Relaxed point defects in SrNb2O6 (Pbcn)

Each is one defect in a periodic cell, named by the atoms that it adds and removes. Nearby atoms may have rearranged, and its site needn't be the most stable one. Unless it was free, the lattice is the bulk crystal's, which may come from another functional.

O in place of one Sr atom (Nb32O97Sr15, charge -2), loosely relaxed in r2SCAN:
144
Lattice="0 -11.8508 0 0 -5.9254 10.5912 -15.4361 0 0" pbc="T T T"
O -1.751 -8.298 0.01
O -6.178 -11.489 0.138
O -6.172 -5.581 0.133
O -1.563 -2.651 0.144
O -9.132 -9.473 0.548
O -13.883 -0.595 0.527
O -13.993 -6.493 0.579
O -9.141 -3.547 0.556
O -3.776 -9.727 0.693
O -4.035 -6.749 0.737
O -3.764 -3.834 0.666
O -4.099 -0.886 0.747
Nb -10.291 -10.768 1.029
Nb -12.854 -7.814 1.046
Nb -10.291 -4.853 1.035
Nb -12.793 -1.882 1.039
Sr -7.716 -7.502 1.333
Sr -15.431 -4.525 1.334
Sr -7.705 -1.581 1.323
Nb -5.146 -10.773 1.625
Nb -2.568 -7.77 1.636
Nb -5.132 -4.853 1.615
Nb -2.632 -1.876 1.604
O -11.664 -9.75 1.947
O -11.412 -6.769 1.943
O -11.406 -12.701 1.971
O -11.663 -3.831 1.979
O -1.555 -12.433 2.124
O -6.304 -9.478 2.109
O -1.435 -6.453 2.119
O -6.289 -3.549 2.091
O -9.262 -11.503 2.518
O -9.258 -5.578 2.518
O -13.843 -2.626 2.526
O -13.723 -8.427 2.63
O -6.159 -12.192 2.807
O -1.607 -9.178 2.757
O -6.162 -6.257 2.805
O -1.589 -3.306 2.773
O -13.949 -11.312 3.197
O -9.139 -8.312 3.208
O -14.013 -5.344 3.212
O -9.124 -2.377 3.216
O -3.984 -11.012 3.341
O -3.791 -8.027 3.348
O -3.972 -5.078 3.336
O -3.769 -2.139 3.35
Nb -12.863 -10.002 3.639
Nb -10.288 -12.935 3.689
Nb -10.308 -7.02 3.674
Nb -12.847 -4.055 3.676
Sr -0.016 -13.147 3.872
Sr -0.008 -7.343 3.949
Sr -7.707 -10.277 3.994
Sr -7.7 -4.351 3.99
Nb -2.572 -9.972 4.216
Nb -5.117 -12.941 4.281
Nb -5.137 -7.009 4.29
Nb -2.588 -4.052 4.26
O -11.669 -13.956 4.622
O -11.436 -10.998 4.608
O -11.462 -5.073 4.615
O -11.643 -8.02 4.661
O -1.424 -5.339 4.742
O -6.284 -14.229 4.756
O -1.429 -11.256 4.756
O -6.3 -8.305 4.762
O -9.264 -12.178 5.167
O -13.828 -9.265 5.194
O -9.284 -6.251 5.157
O -13.833 -3.318 5.178
O -1.563 -14.457 5.416
O -1.577 -8.551 5.417
O -6.13 -11.514 5.454
O -6.136 -5.581 5.459
O -14.023 -12.445 5.839
O -14.014 -6.527 5.832
O -9.143 -9.453 5.853
O -9.149 -3.53 5.855
O -3.956 -12.713 6.001
O -3.745 -9.741 5.963
O -3.951 -6.765 5.994
O -3.745 -3.799 5.975
Nb -12.848 -13.717 6.325
Nb -10.313 -10.742 6.314
Nb -12.855 -7.811 6.331
Nb -10.314 -4.821 6.325
Sr -7.704 -13.407 6.628
Sr -0.003 -10.477 6.623
Sr -7.719 -7.485 6.621
Sr -15.416 -4.544 6.602
Nb -2.577 -13.756 6.921
Nb -5.095 -10.754 6.927
Nb -2.568 -7.794 6.912
Nb -5.11 -4.809 6.951
O -11.672 -15.656 7.281
O -11.469 -12.688 7.258
O -11.682 -9.729 7.272
O -11.477 -6.77 7.27
O -6.288 -15.367 7.394
O -1.41 -12.479 7.423
O -6.265 -9.467 7.398
O -1.366 -6.536 7.36
O -13.849 -14.472 7.814
O -9.287 -11.501 7.795
O -13.86 -8.537 7.843
O -9.291 -5.585 7.803
O -1.615 -15.24 8.055
O -6.122 -12.198 8.096
O -1.582 -9.245 8.066
O -6.175 -6.251 8.082
O -9.13 -14.226 8.486
O -13.999 -11.279 8.493
O -9.144 -8.306 8.483
O -14 -5.336 8.474
O -3.946 -11.02 8.633
O -3.74 -8.02 8.635
O -4.037 -5.055 8.65
O -3.75 -14.017 8.655
Nb -12.855 -15.906 9.015
Nb -10.3 -12.941 8.968
Nb -12.842 -9.986 8.984
Nb -10.309 -7.018 8.966
Sr -7.722 -16.196 9.254
Sr -15.393 -13.267 9.305
Sr -7.719 -10.272 9.259
Sr -15.393 -7.237 9.354
Nb -2.582 -15.855 9.632
Nb -5.116 -12.952 9.589
Nb -2.564 -9.984 9.57
Nb -5.13 -6.997 9.554
O -11.446 -16.943 9.899
O -11.633 -13.958 9.918
O -11.456 -11.012 9.907
O -11.652 -8.073 9.905
O -1.942 -5.841 9.927
O -1.395 -11.268 10.033
O -6.306 -8.29 10.006
O -6.288 -14.236 10.053
O -9.267 -12.187 10.447
O -1.013 -16.662 10.499
O -13.817 -15.116 10.472
O -13.838 -9.252 10.477
O -9.28 -6.278 10.453

O in place of one Sr atom (Nb32O97Sr15, charge +3, atomic moments summing to 2.6 μB), loosely relaxed in r2SCAN:
144
Lattice="0 -11.8508 0 0 -5.9254 10.5912 -15.4361 0 0" pbc="T T T"
O -6.108 -11.504 0.113
O -1.651 -8.483 0.061
O -6.197 -5.59 0.127
O -1.578 -2.636 0.109
O -9.155 -9.469 0.547
O -9.133 -3.556 0.545
O -14.005 -6.472 0.592
O -3.797 -9.686 0.666
O -3.978 -6.718 0.682
O -3.756 -3.767 0.701
O -3.963 -0.85 0.709
O -13.965 -0.535 0.654
O -1.214 -11.243 1.021
Nb -10.28 -10.782 1.036
Nb -10.302 -4.832 1.037
Nb -12.831 -7.729 1.116
Nb -12.806 -1.873 1.069
Sr -7.764 -7.515 1.333
Sr -15.399 -4.518 1.343
Sr -7.716 -1.585 1.309
Nb -2.866 -2.187 1.484
Nb -5.153 -10.74 1.641
Nb -2.554 -7.771 1.634
Nb -5.184 -4.939 1.671
O -1.445 -12.315 1.812
O -11.422 -12.7 1.974
O -11.678 -9.736 1.961
O -11.44 -6.729 1.985
O -11.666 -3.797 1.974
O -6.319 -9.463 2.107
O -1.429 -6.452 2.093
O -6.256 -3.562 2.082
O -9.272 -11.505 2.524
O -9.273 -5.595 2.514
O -13.842 -2.648 2.522
O -13.779 -8.483 2.582
O -6.142 -12.189 2.776
O -1.606 -9.162 2.774
O -6.148 -6.268 2.801
O -1.573 -3.193 2.757
O -13.945 -11.381 3.059
O -9.154 -8.32 3.218
O -13.98 -5.365 3.211
O -9.12 -2.387 3.201
O -3.958 -10.983 3.308
O -3.787 -8.007 3.304
O -3.93 -5.048 3.31
O -3.741 -2.089 3.302
Nb -12.823 -9.985 3.618
Nb -10.282 -12.959 3.687
Nb -10.292 -7.013 3.7
Nb -12.826 -4.075 3.685
Sr -0.029 -13.194 3.843
Sr -15.431 -7.328 3.943
Sr -7.733 -10.272 4.002
Sr -7.722 -4.334 3.967
Nb -2.568 -9.956 4.238
Nb -5.14 -12.907 4.279
Nb -5.1 -7.039 4.316
Nb -2.569 -4.036 4.27
O -11.666 -13.969 4.622
O -11.47 -10.979 4.603
O -11.671 -8.053 4.618
O -11.436 -5.103 4.615
O -6.263 -14.222 4.747
O -1.426 -11.271 4.697
O -1.404 -5.319 4.72
O -6.271 -8.311 4.78
O -13.819 -9.288 5.118
O -9.299 -12.191 5.178
O -9.249 -6.267 5.168
O -13.848 -3.315 5.151
O -1.53 -14.434 5.399
O -6.115 -11.502 5.432
O -1.569 -8.522 5.437
O -6.109 -5.54 5.406
O -14.019 -12.404 5.711
O -9.155 -9.483 5.889
O -14.008 -6.541 5.853
O -9.123 -3.544 5.856
O -3.931 -12.701 5.982
O -3.74 -9.721 5.968
O -3.943 -6.754 5.99
O -3.695 -3.8 5.973
Nb -12.881 -13.698 6.275
Nb -10.338 -10.762 6.328
Nb -12.829 -7.811 6.328
Nb -10.266 -4.854 6.305
Sr -7.736 -13.431 6.641
Sr -15.411 -10.487 6.588
Sr -7.725 -7.514 6.642
Sr -15.401 -4.553 6.604
Nb -2.543 -13.716 6.862
Nb -5.094 -10.732 6.913
Nb -2.554 -7.772 6.932
Nb -5.111 -4.824 6.887
O -11.687 -15.679 7.213
O -11.523 -12.689 7.257
O -11.687 -9.73 7.282
O -11.488 -6.763 7.281
O -6.242 -15.381 7.406
O -1.413 -12.442 7.416
O -6.262 -9.46 7.403
O -1.416 -6.489 7.485
O -13.848 -14.477 7.77
O -9.338 -11.548 7.831
O -13.869 -8.56 7.797
O -9.289 -5.6 7.811
O -1.545 -9.259 8.042
O -6.109 -6.257 8.039
O -1.561 -15.204 8.085
O -6.131 -12.191 8.069
O -9.233 -14.252 8.501
O -14.007 -11.278 8.483
O -9.156 -8.319 8.5
O -14.011 -5.333 8.529
O -3.954 -11.031 8.634
O -3.72 -8.043 8.637
O -3.916 -5.077 8.646
O -3.745 -14.032 8.66
Nb -12.75 -15.947 8.873
Nb -10.365 -12.937 8.962
Nb -12.859 -9.986 8.983
Nb -10.315 -7.031 8.977
Sr -7.75 -10.271 9.237
Sr -7.729 -16.197 9.261
Sr -15.381 -13.245 9.29
Sr -15.355 -7.297 9.322
Nb -2.8 -15.603 9.495
Nb -2.534 -10.007 9.491
Nb -5.131 -7.002 9.525
Nb -5.181 -12.886 9.595
O -11.462 -16.938 9.904
O -11.818 -14.023 9.904
O -11.496 -11.018 9.932
O -11.683 -8.037 9.933
O -6.293 -14.219 10.038
O -1.4 -11.277 10.039
O -6.269 -8.299 10.015
O -1.647 -17.352 10.33
O -13.773 -15.07 10.406
O -9.347 -12.23 10.46
O -13.865 -9.191 10.456
O -9.288 -6.265 10.455

O in place of one Sr atom (Nb32O97Sr15, charge +1, atomic moments summing to 0.9 μB), loosely relaxed in r2SCAN:
144
Lattice="0 -11.8508 0 0 -5.9254 10.5912 -15.4361 0 0" pbc="T T T"
O -6.104 -11.496 0.103
O -1.681 -8.466 0.053
O -6.182 -5.563 0.117
O -1.584 -2.631 0.089
O -9.129 -9.478 0.547
O -13.982 -6.491 0.576
O -9.142 -3.552 0.561
O -13.958 -0.61 0.553
O -3.797 -9.7 0.672
O -3.982 -6.719 0.691
O -3.756 -3.767 0.706
O -3.963 -0.856 0.707
O -1.195 -11.251 1.014
Nb -10.298 -10.77 1.024
Nb -12.841 -7.813 1.041
Nb -10.304 -4.854 1.033
Nb -12.811 -1.873 1.03
Sr -7.793 -7.516 1.331
Sr -15.373 -4.532 1.336
Sr -7.761 -1.583 1.317
Nb -2.853 -2.184 1.481
Nb -5.159 -10.746 1.641
Nb -2.56 -7.766 1.644
Nb -5.192 -4.926 1.68
O -1.434 -12.329 1.817
O -11.663 -9.745 1.939
O -11.409 -6.768 1.944
O -11.436 -12.689 1.968
O -11.665 -3.828 1.977
O -6.314 -9.464 2.112
O -1.429 -6.455 2.104
O -6.268 -3.558 2.099
O -9.265 -11.522 2.498
O -9.25 -5.595 2.498
O -13.852 -2.647 2.505
O -13.723 -8.435 2.612
O -1.572 -3.195 2.748
O -6.136 -12.201 2.766
O -1.616 -9.171 2.77
O -6.146 -6.271 2.792
O -13.999 -11.282 3.153
O -9.141 -8.312 3.224
O -14.003 -5.35 3.218
O -9.139 -2.376 3.211
O -3.959 -10.983 3.313
O -3.796 -7.999 3.309
O -3.927 -5.034 3.311
O -3.738 -2.082 3.297
Nb -12.869 -10.008 3.617
Nb -10.313 -12.938 3.682
Nb -10.316 -7.017 3.677
Nb -12.834 -4.06 3.677
Sr -15.387 -13.155 3.859
Sr -15.391 -7.342 3.947
Sr -7.77 -10.274 3.987
Sr -7.784 -4.331 3.986
Nb -2.568 -9.957 4.247
Nb -5.136 -12.906 4.278
Nb -5.115 -7.035 4.319
Nb -2.558 -4.03 4.269
O -11.675 -13.975 4.622
O -11.456 -11.016 4.596
O -11.463 -5.083 4.621
O -6.254 -14.223 4.745
O -1.438 -11.272 4.719
O -11.642 -8.026 4.659
O -1.401 -5.314 4.727
O -6.279 -8.309 4.785
O -9.269 -12.178 5.144
O -9.278 -6.233 5.144
O -13.834 -9.254 5.163
O -13.855 -3.306 5.153
O -1.534 -14.415 5.386
O -6.109 -11.488 5.417
O -1.587 -8.506 5.423
O -6.111 -5.526 5.394
O -14.023 -12.46 5.825
O -9.154 -9.467 5.862
O -14.017 -6.538 5.855
O -9.157 -3.529 5.871
O -3.934 -12.704 5.986
O -3.747 -9.722 5.971
O -3.956 -6.755 5.992
O -3.69 -3.805 5.975
Nb -12.849 -13.735 6.326
Nb -10.334 -10.759 6.303
Nb -12.839 -7.822 6.32
Nb -10.328 -4.823 6.336
Sr -7.753 -13.421 6.616
Sr -15.368 -10.496 6.593
Sr -7.787 -7.494 6.616
Sr -15.362 -4.56 6.614
Nb -2.542 -13.72 6.861
Nb -5.112 -10.727 6.915
Nb -2.565 -7.775 6.929
Nb -5.111 -4.825 6.884
O -11.689 -15.664 7.284
O -11.477 -12.699 7.255
O -11.685 -9.739 7.271
O -11.477 -6.769 7.269
O -6.234 -15.38 7.405
O -1.417 -12.452 7.436
O -6.271 -9.453 7.405
O -1.434 -6.49 7.483
O -13.867 -14.496 7.806
O -9.292 -11.528 7.773
O -13.866 -8.577 7.81
O -9.283 -5.596 7.793
O -1.563 -9.277 8.021
O -6.11 -6.269 8.023
O -1.575 -15.221 8.076
O -6.125 -12.199 8.056
O -9.125 -14.235 8.493
O -13.998 -11.298 8.494
O -9.154 -8.304 8.493
O -14.026 -5.343 8.515
O -3.962 -11.024 8.637
O -3.727 -8.042 8.639
O -3.753 -14.026 8.662
O -3.928 -5.073 8.651
Nb -12.864 -15.91 9.031
Nb -10.308 -12.953 8.963
Nb -12.839 -10.003 8.979
Nb -10.326 -7.015 8.969
Sr -7.791 -10.259 9.239
Sr -7.753 -16.198 9.253
Sr -15.358 -13.274 9.316
Sr -15.333 -7.304 9.295
Nb -2.807 -15.597 9.493
Nb -2.535 -10.007 9.491
Nb -5.143 -7.002 9.522
Nb -5.186 -12.874 9.597
O -11.456 -16.959 9.902
O -11.646 -13.981 9.907
O -11.458 -11.023 9.906
O -11.672 -8.065 9.905
O -6.285 -14.211 10.049
O -1.406 -11.278 10.042
O -6.275 -8.295 10.029
O -1.648 -17.351 10.325
O -9.269 -12.181 10.427
O -13.858 -9.238 10.448
O -9.271 -6.264 10.435
O -13.84 -15.126 10.481

O in place of one Sr atom (Nb32O97Sr15, charge -1, atomic moments summing to 0.8 μB), loosely relaxed in r2SCAN:
144
Lattice="0 -11.8508 0 0 -5.9254 10.5912 -15.4361 0 0" pbc="T T T"
O -6.151 -11.497 0.134
O -6.17 -5.578 0.126
O -1.571 -2.637 0.135
O -13.915 -0.603 0.538
O -9.133 -9.475 0.552
O -13.988 -6.493 0.584
O -9.146 -3.554 0.558
O -3.73 -9.744 0.705
O -4.032 -6.745 0.737
O -3.763 -3.835 0.67
O -4.015 -0.861 0.692
Nb -10.294 -10.768 1.032
Nb -10.298 -4.858 1.039
Nb -12.801 -1.878 1.039
Nb -12.854 -7.818 1.051
Sr -7.732 -7.506 1.336
Sr -15.411 -4.528 1.336
Sr -7.732 -1.586 1.328
Nb -5.139 -10.783 1.636
Nb -5.127 -4.848 1.628
Nb -2.622 -1.892 1.624
Nb -2.566 -7.745 1.652
O -11.667 -9.752 1.946
O -11.42 -12.697 1.974
O -11.418 -6.776 1.951
O -11.666 -3.836 1.981
O -1.529 -12.436 2.088
O -6.282 -9.478 2.103
O -1.434 -6.436 2.139
O -6.284 -3.549 2.099
O -9.264 -11.51 2.515
O -9.261 -5.589 2.516
O -13.848 -2.634 2.52
O -13.731 -8.439 2.626
O -1.594 -9.179 2.733
O -6.138 -12.202 2.789
O -6.147 -6.266 2.795
O -1.58 -3.319 2.786
O -13.966 -11.309 3.167
O -9.139 -8.315 3.214
O -14.013 -5.346 3.221
O -9.139 -2.38 3.217
O -3.967 -11.008 3.338
O -3.779 -8.027 3.348
O -3.966 -5.076 3.34
O -3.76 -2.132 3.357
Nb -12.871 -10.012 3.632
Nb -10.303 -12.937 3.69
Nb -10.311 -7.025 3.68
Nb -12.844 -4.057 3.678
Sr -15.431 -13.151 3.875
Sr -7.721 -10.275 3.99
Sr -15.418 -7.341 3.953
Sr -7.731 -4.345 3.986
Nb -2.557 -9.961 4.211
Nb -5.119 -12.941 4.284
Nb -5.135 -7.017 4.286
Nb -2.579 -4.068 4.269
O -11.677 -13.961 4.627
O -11.449 -11.009 4.608
O -11.468 -5.079 4.622
O -1.425 -11.252 4.749
O -11.646 -8.031 4.659
O -6.282 -14.227 4.758
O -6.295 -8.308 4.765
O -1.43 -5.357 4.772
O -9.268 -12.179 5.16
O -13.837 -9.271 5.185
O -9.291 -6.252 5.161
O -13.845 -3.312 5.172
O -1.548 -14.455 5.416
O -6.111 -11.505 5.441
O -1.574 -8.529 5.418
O -6.141 -5.573 5.438
O -14.026 -12.448 5.843
O -14.011 -6.538 5.846
O -9.144 -9.462 5.858
O -9.163 -3.53 5.861
O -3.941 -12.711 6.003
O -3.738 -9.733 5.959
O -3.953 -6.756 5.993
O -3.73 -3.795 5.989
Nb -12.856 -13.726 6.331
Nb -10.318 -10.751 6.31
Nb -12.843 -7.825 6.322
Nb -10.326 -4.823 6.334
Sr -7.728 -13.41 6.627
Sr -15.426 -10.478 6.626
Sr -7.735 -7.489 6.623
Sr -15.39 -4.562 6.606
Nb -2.563 -13.744 6.893
Nb -5.089 -10.74 6.92
Nb -2.566 -7.78 6.917
Nb -5.133 -4.806 6.917
O -11.69 -15.673 7.292
O -11.476 -12.7 7.263
O -11.679 -9.737 7.276
O -11.483 -6.78 7.276
O -6.296 -15.368 7.383
O -1.409 -12.474 7.425
O -6.26 -9.463 7.404
O -1.399 -6.509 7.442
O -13.862 -14.488 7.818
O -9.296 -11.515 7.793
O -13.859 -8.568 7.825
O -9.295 -5.588 7.805
O -1.567 -15.231 8.082
O -6.119 -12.199 8.08
O -1.584 -9.242 8.061
O -6.144 -6.251 8.071
O -9.135 -14.234 8.493
O -13.994 -11.29 8.494
O -9.147 -8.306 8.489
O -14.029 -5.35 8.507
O -3.944 -11.027 8.629
O -3.742 -8.009 8.625
O -4.026 -4.993 8.644
O -3.742 -14.045 8.666
Nb -12.872 -15.917 9.031
Nb -10.31 -12.953 8.972
Nb -12.835 -10 8.984
Nb -10.315 -7.02 8.97
Sr -7.732 -16.199 9.26
Sr -15.375 -13.25 9.308
Sr -7.744 -10.271 9.252
Sr -15.349 -7.334 9.322
Nb -2.706 -15.694 9.557
Nb -5.143 -12.909 9.596
Nb -2.562 -9.982 9.571
Nb -5.137 -7.011 9.557
O -11.459 -16.95 9.908
O -11.651 -13.974 9.917
O -11.459 -11.025 9.912
O -11.661 -8.073 9.908
O -6.275 -14.228 10.048
O -1.391 -11.257 10.036
O -6.299 -8.301 10.026
O -1.853 -5.736 9.953
O -0.998 -16.671 10.446
O -9.274 -12.193 10.447
O -13.845 -15.127 10.485
O -13.845 -9.248 10.464
O -9.282 -6.274 10.45
O -1.79 -14.169 10.576

O in place of one Nb atom (Nb31O97Sr16, charge +1), loosely relaxed in r2SCAN:
144
Lattice="0 -11.8508 0 0 -5.9254 10.5912 -15.4361 0 0" pbc="T T T"
O -6.125 -11.51 0.142
O -1.582 -8.577 0.134
O -6.139 -5.605 0.137
O -1.576 -2.641 0.134
O -9.084 -9.482 0.55
O -9.16 -3.523 0.551
O -14.083 -0.58 0.599
O -3.761 -9.736 0.672
O -3.966 -6.785 0.668
O -14.055 -6.725 0.744
O -3.745 -3.828 0.679
O -3.943 -0.849 0.681
Nb -10.321 -10.718 1.005
Nb -12.71 -7.939 1.03
Nb -10.313 -4.807 1.045
Nb -12.941 -1.914 0.997
Sr -0.092 -10.469 1.222
Sr -7.725 -7.51 1.338
Sr -7.669 -1.559 1.301
Sr -0.031 -4.626 1.354
Nb -5.123 -10.756 1.63
Nb -2.617 -7.824 1.617
Nb -5.121 -4.847 1.62
Nb -2.577 -1.882 1.617
O -11.69 -9.643 1.681
O -11.511 -12.715 1.866
O -11.511 -6.791 2.033
O -11.691 -3.769 1.992
O -1.395 -12.455 2.109
O -6.277 -9.463 2.108
O -1.466 -6.535 2.115
O -6.285 -3.554 2.08
O -9.335 -11.565 2.501
O -14.046 -8.695 2.473
O -9.325 -5.569 2.522
O -13.871 -2.595 2.552
O -6.148 -12.185 2.788
O -1.599 -9.269 2.769
O -6.143 -6.278 2.783
O -1.575 -3.317 2.79
O -13.883 -10.038 3.115
O -9.11 -2.433 3.147
O -9.174 -8.31 3.227
O -14.022 -5.339 3.242
O -3.957 -11.037 3.333
O -3.764 -8.076 3.323
O -3.973 -5.099 3.326
O -3.758 -2.132 3.32
Nb -10.398 -13.074 3.438
Nb -10.33 -7.017 3.722
Nb -12.846 -4.064 3.708
Sr -7.751 -10.257 3.938
Sr -0.049 -13.304 4.021
Sr -0.026 -7.319 3.981
Sr -7.701 -4.374 3.969
O -13.076 -9.931 4.218
Nb -5.124 -12.95 4.26
Nb -2.576 -10.017 4.268
Nb -5.132 -7.047 4.263
Nb -2.611 -4.072 4.265
O -11.653 -13.971 4.602
O -11.467 -5.052 4.641
O -6.298 -14.232 4.734
O -1.387 -11.296 4.735
O -6.302 -8.322 4.747
O -1.447 -5.359 4.736
O -10.78 -11.336 4.757
O -11.589 -7.914 4.847
O -9.497 -12.097 5.089
O -13.859 -9.246 5.221
O -9.266 -6.214 5.165
O -13.836 -3.271 5.183
O -1.588 -14.492 5.437
O -6.186 -11.523 5.431
O -1.568 -8.583 5.423
O -6.143 -5.599 5.427
O -13.919 -12.387 5.747
O -14.048 -6.512 5.848
O -9.126 -3.498 5.842
O -9.048 -9.465 5.928
O -3.97 -12.698 5.968
O -3.753 -9.754 5.965
O -3.972 -6.79 5.964
O -3.76 -3.814 5.972
Nb -12.799 -13.681 6.334
Nb -10.268 -4.799 6.335
Nb -12.819 -7.712 6.38
Sr -7.701 -13.427 6.616
Nb -10.25 -10.619 6.584
Sr -7.708 -7.476 6.637
Sr -0.019 -4.532 6.596
Sr -0.014 -10.512 6.66
Nb -2.599 -13.726 6.922
Nb -5.139 -10.765 6.902
Nb -2.601 -7.817 6.897
Nb -5.144 -4.832 6.903
O -11.659 -15.593 7.233
O -11.419 -12.607 7.279
O -11.668 -9.62 7.336
O -6.299 -15.383 7.374
O -1.414 -12.461 7.403
O -6.273 -9.463 7.398
O -11.531 -6.654 7.357
O -1.444 -6.518 7.355
O -13.836 -14.429 7.786
O -13.885 -8.587 7.812
O -9.283 -5.59 7.81
O -9.184 -11.505 7.885
O -1.579 -15.165 8.071
O -6.143 -12.2 8.074
O -1.582 -9.241 8.078
O -6.14 -6.257 8.083
O -14.016 -5.375 8.441
O -9.142 -14.23 8.495
O -13.992 -11.307 8.53
O -9.206 -8.335 8.479
O -3.757 -13.99 8.619
O -3.967 -11.016 8.61
O -3.742 -8.044 8.616
O -3.985 -5.085 8.613
Nb -12.846 -15.945 8.92
Nb -10.291 -12.944 8.991
Nb -12.887 -9.968 9.01
Nb -10.326 -7.012 9.003
Sr -0.049 -7.32 9.232
Sr -7.698 -16.215 9.269
Sr -15.407 -13.276 9.321
Sr -7.651 -10.231 9.318
Nb -2.618 -15.905 9.54
Nb -5.134 -12.957 9.56
Nb -2.594 -10.007 9.559
Nb -5.094 -7.004 9.556
O -11.442 -16.935 9.846
O -11.711 -13.93 9.874
O -11.48 -10.974 9.919
O -11.751 -8.049 9.902
O -1.479 -17.226 9.997
O -6.292 -14.243 10.039
O -1.427 -11.295 10.029
O -6.254 -8.294 10.038
O -13.845 -15.23 10.399
O -9.288 -6.287 10.446
O -9.324 -12.198 10.495
O -13.933 -9.261 10.492

O in place of one Nb atom (Nb31O97Sr16, charge +3, atomic moments summing to 1.7 μB), loosely relaxed in r2SCAN:
144
Lattice="0 -11.8508 0 0 -5.9254 10.5912 -15.4361 0 0" pbc="T T T"
O -6.135 -11.501 0.147
O -1.569 -8.591 0.14
O -6.147 -5.609 0.142
O -1.583 -2.626 0.147
O -9.152 -3.518 0.548
O -9.237 -9.465 0.603
O -14.102 -6.566 0.644
O -14.074 -0.578 0.603
O -3.756 -9.718 0.672
O -3.967 -6.776 0.655
O -3.754 -3.812 0.683
O -3.947 -0.824 0.676
Nb -12.777 -7.737 0.907
Nb -10.278 -10.861 1.004
Nb -12.945 -1.913 1.006
Nb -10.306 -4.788 1.058
Sr -0.073 -10.477 1.252
Sr -0.091 -4.546 1.334
Sr -7.618 -1.583 1.334
Sr -7.726 -7.495 1.357
Nb -5.126 -10.74 1.625
Nb -2.622 -7.816 1.596
Nb -5.12 -4.851 1.618
Nb -2.587 -1.855 1.62
O -11.529 -12.667 1.902
O -11.762 -9.62 1.881
O -11.561 -6.775 2.045
O -11.677 -3.733 2.013
O -1.389 -12.446 2.118
O -6.297 -9.453 2.092
O -1.459 -6.516 2.06
O -6.289 -3.566 2.087
O -13.016 -10.032 2.422
O -13.78 -8.826 2.449
O -9.298 -11.604 2.499
O -9.369 -5.579 2.553
O -13.876 -2.584 2.56
O -6.139 -12.157 2.793
O -1.534 -9.219 2.777
O -6.147 -6.279 2.787
O -1.59 -3.297 2.805
O -9.127 -2.47 3.14
O -9.225 -8.308 3.24
O -14.033 -5.338 3.204
O -3.93 -11.017 3.317
O -3.742 -8.081 3.316
O -3.973 -5.114 3.319
O -3.767 -2.127 3.314
Nb -10.411 -13.126 3.468
Nb -10.372 -7.023 3.748
Nb -12.864 -4.069 3.705
Sr -7.726 -10.25 3.946
Sr -0.049 -7.304 3.894
Sr -0.09 -13.333 4.042
Sr -7.686 -4.389 3.972
Nb -2.557 -9.995 4.249
Nb -5.126 -12.947 4.257
Nb -5.12 -7.049 4.257
Nb -2.617 -4.089 4.264
O -11.656 -13.987 4.637
O -6.31 -14.226 4.714
O -10.757 -11.323 4.722
O -1.341 -11.261 4.704
O -13.142 -10.338 4.736
O -6.292 -8.325 4.736
O -1.441 -5.379 4.712
O -11.507 -5.069 4.674
O -11.67 -7.993 4.843
O -13.913 -9.394 5.016
O -9.502 -12.106 5.072
O -9.323 -6.243 5.202
O -13.831 -3.297 5.203
O -6.182 -11.519 5.433
O -1.523 -8.568 5.43
O -6.148 -5.615 5.433
O -1.593 -14.529 5.453
O -13.981 -12.431 5.798
O -14.071 -6.612 5.811
O -9.137 -3.487 5.83
O -3.721 -9.752 5.95
O -9.054 -9.457 5.935
O -3.978 -12.702 5.962
O -3.967 -6.783 5.954
O -3.771 -3.816 5.967
Nb -10.282 -4.772 6.338
Nb -12.822 -13.698 6.369
Nb -12.768 -7.678 6.439
Sr -7.671 -13.427 6.613
Nb -10.255 -10.62 6.566
Sr -7.678 -7.474 6.63
Sr -0.037 -4.563 6.596
Sr -0.122 -10.537 6.728
Nb -2.64 -13.76 6.917
Nb -5.125 -10.752 6.889
Nb -2.59 -7.801 6.886
Nb -5.15 -4.837 6.906
O -11.664 -15.584 7.28
O -11.432 -12.603 7.275
O -11.67 -9.604 7.326
O -6.308 -15.386 7.371
O -1.461 -12.475 7.381
O -6.263 -9.452 7.383
O -11.568 -6.589 7.396
O -1.447 -6.499 7.369
O -13.896 -8.633 7.743
O -13.844 -14.436 7.828
O -9.323 -5.564 7.841
O -9.189 -11.492 7.883
O -1.582 -15.172 8.082
O -6.143 -12.184 8.07
O -1.59 -9.204 8.092
O -6.159 -6.238 8.096
O -9.134 -14.226 8.502
O -13.995 -11.32 8.521
O -9.214 -8.314 8.476
O -14.012 -5.361 8.464
O -3.774 -14 8.621
O -3.975 -11.005 8.604
O -3.752 -8.035 8.604
O -3.981 -5.093 8.611
Nb -12.85 -15.932 8.949
Nb -10.262 -12.921 8.976
Nb -12.892 -9.987 9.002
Nb -10.324 -7.004 9.003
Sr -0.059 -7.322 9.233
Sr -7.685 -16.189 9.279
Sr -0.067 -13.269 9.273
Sr -7.623 -10.226 9.31
Nb -2.612 -15.926 9.549
Nb -5.148 -12.955 9.553
Nb -2.627 -9.978 9.561
Nb -5.094 -6.995 9.553
O -11.48 -16.948 9.929
O -11.705 -13.909 9.87
O -11.505 -10.974 9.948
O -11.732 -8.026 9.906
O -1.456 -17.228 10.021
O -6.321 -14.228 10.041
O -1.439 -11.262 9.998
O -6.255 -8.286 10.034
O -13.826 -15.169 10.445
O -9.336 -12.192 10.505
O -13.929 -9.237 10.466
O -9.267 -6.274 10.479
